Relaxed surfaces of Ba3P (P-31m)

Miller indices refer to the conventional cell with roughly a = 7.9 Å, c = 7.6 Å. A slab's termination, or an adsorbate's site, needn't be the most stable one. Unless it was free, the lattice is the bulk crystal's, which may come from another functional.

A (0001) slab (12 Ba and 4 P atoms), relaxed in r2SCAN+rVV10:
16
Lattice="7.9109 0 0 -3.9554 6.851 0 0 0 27.3229" pbc="T T F"
Ba 5.188 0 7.957
Ba 1.361 2.358 7.957
Ba -2.594 4.493 7.957
P 3.955 2.284 9.686
P 0 4.567 9.686
Ba 2.729 0 11.562
Ba -1.364 2.363 11.562
Ba 2.591 4.488 11.562
Ba 5.182 0 15.761
Ba 1.364 2.363 15.761
Ba -2.591 4.488 15.761
P 3.955 2.284 17.637
P 0 4.567 17.637
Ba 2.723 0 19.366
Ba -1.361 2.358 19.366
Ba 2.594 4.493 19.366
